Relaxed structures from a DFT study of these cases:
- a Si dangling bond (backed by two O and one Si) with added O near the interface of SiO2 on Si(110)
- a Si dangling bond (backed by two O and one Si) near the interface of SiO2 on Si(110)

They can include metastable forms and reference structures, such as a clean host or a free molecule. Learned potentials proposed many of the starting structures, and made any amorphous part.

A periodic cell (H6O73Si152), relaxed in r2SCAN:
231
Lattice="10.8886 0 0 0 11.5491 0 -0.1241 0.8352 31.0585" pbc="T T T"
Si 1.528 4.082 0.534
Si 1.511 0.301 0.616
Si 7.933 2.139 0.634
Si 7.967 6.064 0.643
Si 2.872 6.029 0.688
Si 1.446 7.882 0.668
Si 2.733 9.852 0.707
Si 6.634 0.19 0.839
Si 2.913 2.186 0.771
Si 8.079 9.909 0.81
Si 6.68 4.115 0.852
Si 6.696 8.018 0.862
Si 9.511 2.181 2.438
Si 0.036 4.097 2.435
Si 0.021 0.28 2.495
Si 9.527 6.023 2.452
Si 0.003 7.941 2.549
Si 9.55 9.891 2.624
Si 4.078 6.024 2.705
Si 4 9.866 2.697
Si 5.353 0.232 2.769
Si 4.059 2.19 2.793
Si 5.408 4.102 2.786
Si 5.39 7.977 2.779
Si 1.301 0.263 4.509
Si 8.192 2.177 4.454
Si 1.294 4.109 4.476
Si 8.196 6.024 4.46
Si 1.304 7.946 4.532
Si 6.824 0.252 4.581
Si 2.643 2.188 4.622
Si 6.843 4.103 4.601
Si 2.66 6.026 4.562
Si 6.836 7.952 4.603
Si 2.643 9.879 4.583
Si 8.188 9.882 4.56
Si 9.505 2.177 6.422
Si 10.856 4.107 6.428
Si 9.503 6.032 6.431
Si 5.431 0.258 6.483
Si 10.862 0.256 6.458
Si 4.064 2.185 6.497
Si 5.439 4.104 6.493
Si 4.064 6.024 6.464
Si -0.027 7.95 6.473
Si 5.431 7.951 6.495
Si 4.062 9.879 6.474
Si 9.513 9.879 6.494
Si 1.35 0.254 8.381
Si 6.779 0.255 8.408
Si 2.707 2.183 8.412
Si 8.141 2.18 8.357
Si 1.342 4.105 8.358
Si 6.782 4.105 8.415
Si 2.711 6.027 8.39
Si 8.138 6.033 8.363
Si 1.351 7.951 8.392
Si 6.775 7.954 8.425
Si 2.712 9.878 8.409
Si 8.138 9.878 8.405
Si 4.06 2.18 10.336
Si 9.509 2.177 10.279
Si -0.023 4.108 10.283
Si 5.423 4.105 10.336
Si 4.064 6.03 10.32
Si 9.507 6.035 10.283
Si -0.011 7.954 10.321
Si 4.062 9.877 10.347
Si 9.514 9.875 10.316
Si -0.017 11.801 10.306
Si 5.421 11.803 10.331
Si 5.424 7.956 10.356
Si 2.684 2.179 12.244
Si 8.147 2.175 12.205
Si 1.333 4.112 12.214
Si 6.793 4.106 12.248
Si 2.702 6.033 12.237
Si 8.151 6.035 12.212
Si 8.163 9.876 12.242
Si 1.334 11.796 12.244
Si 6.793 11.791 12.241
Si 1.339 7.957 12.264
Si 6.79 7.964 12.282
Si 2.703 9.88 12.279
Si 4.074 2.163 14.138
Si 9.523 2.171 14.109
Si -0.023 4.103 14.137
Si 4.087 6.048 14.143
Si 9.504 6.04 14.133
Si 5.417 4.093 14.164
Si -0.016 7.956 14.201
Si 5.421 7.974 14.217
Si 4.042 9.884 14.232
Si 9.503 9.871 14.18
Si -0.018 11.795 14.176
Si 5.423 11.802 14.157
Si 8.211 2.178 16.041
Si 1.462 4.085 15.969
Si 2.721 6.044 16.04
Si 8.078 6.032 16
Si 2.775 2.144 16.081
Si 6.788 4.074 16.073
Si 8.081 9.885 16.064
Si 1.328 11.828 16.12
Si 6.782 11.832 16.073
Si 1.308 7.948 16.167
Si 6.709 7.968 16.201
Si 2.677 9.879 16.189
Si 9.506 5.92 17.821
Si 9.634 2.309 17.942
Si 0.176 4.171 17.87
Si 4.122 2.162 18.029
Si 5.458 4.09 18.03
Si 4.032 5.965 17.98
Si 10.689 7.943 18.017
Si 9.422 9.94 17.966
Si 5.458 11.775 18.021
Si -0.047 11.801 18.054
Si 5.29 7.917 18.169
Si 3.991 9.951 18.182
O 8.589 2.743 19.148
O 8.592 5.499 19.139
H 3.214 2.17 19.217
O 1.001 4.314 19.309
O 3.09 5.93 19.329
O 6.439 11.691 19.344
O 6.371 4.117 19.413
O 8.539 10.062 19.361
O 0.855 11.584 19.419
O 6.106 7.644 19.595
O 3.118 10.248 19.567
Si 7.958 4.124 19.725
Si 1.904 5.309 20.223
Si 0.276 7.896 20.305
Si 7.44 10.823 20.265
Si 1.758 10.634 20.376
O 1.032 6.541 20.805
O 1.037 9.248 20.796
H 9.834 7.909 20.943
Si 6.122 8.158 21.123
O 6.665 9.682 21.11
O 8.303 4.112 21.278
O 8.11 11.859 21.31
O 2.509 4.488 21.464
O 4.638 8.188 21.788
O 1.941 11.432 21.762
O 7 7.181 22.092
O 3.111 2.076 22.37
O 4.968 3.957 22.361
Si 3.372 3.667 22.526
Si 8.747 4.583 22.738
Si 7.721 0.81 22.8
O 6.633 1.995 22.79
O 9.207 6.143 22.814
Si 2.102 0.961 22.957
O 9.986 3.697 23.247
Si 8.115 7.251 23.286
O 0.728 1.667 23.445
Si 6.101 3.394 23.389
Si 4.461 8.312 23.396
O 8.434 8.848 23.446
O 9.058 1.247 23.569
O 7.385 4.357 23.609
O 7.034 11.145 23.58
O 3.223 9.266 23.756
Si 10.228 2.272 23.979
O 4.136 6.839 24.005
O 5.836 8.901 24.034
H 0.407 9.559 23.951
O 2.951 4.029 24.057
Si 7.244 9.69 24.205
O 2.702 11.747 24.256
O 0.82 9.902 24.745
O 5.357 3.245 24.83
O 7.824 6.831 24.842
Si 2.405 10.232 24.769
Si 3.911 3.775 25.349
Si 3.616 6.672 25.537
O 10.136 2.515 25.584
O 2.015 6.921 25.621
O 7.61 9.897 25.764
O 10.284 7.121 25.916
O 9.054 4.855 26.124
O 4.022 5.209 26.101
Si 8.809 6.454 26.08
O 3.271 2.658 26.307
O 2.881 10.021 26.303
H 6.699 12.232 26.29
O 4.369 7.827 26.371
Si 9.467 3.421 26.75
Si 0.812 7.027 26.693
Si 6.788 10.862 26.793
O 5.324 10.247 26.978
Si 4.079 9.255 27.076
O 8.137 2.77 27.419
O 8.13 7.018 27.431
O 1.374 1.288 27.578
Si 2.652 2.259 27.733
O 0.893 5.748 27.663
O 1.035 8.287 27.669
O 10.481 3.578 28.005
O 7.492 10.842 28.247
O 9.873 12.001 28.357
O 2.184 3.611 28.498
O 9.703 9.396 28.505
O 3.739 1.459 28.632
Si 0.806 4.457 28.602
O 3.856 8.874 28.636
O 7.381 4.928 28.717
Si 7.455 3.329 28.779
Si 7.416 6.527 28.787
Si 0.381 9.154 28.843
Si 0.551 12.099 28.753
O 5.932 2.814 28.858
O 5.906 7.115 28.869
O 1.129 10.592 28.921
Si 8.948 10.775 28.894
Si 4.761 7.97 29.638
Si 4.807 2.032 29.7
O 8.306 2.887 30.1
O 8.295 6.964 30.091
O 0.683 1.311 30.18
O 0.571 4.859 30.153
O 0.502 8.478 30.306
O 3.766 6.971 30.44
O 8.869 10.856 30.502
O 5.529 0.866 30.557
H 3.552 10.688 30.625
O 4.013 3.014 30.711
O 5.518 8.973 30.651
H 5.595 5.01 30.781
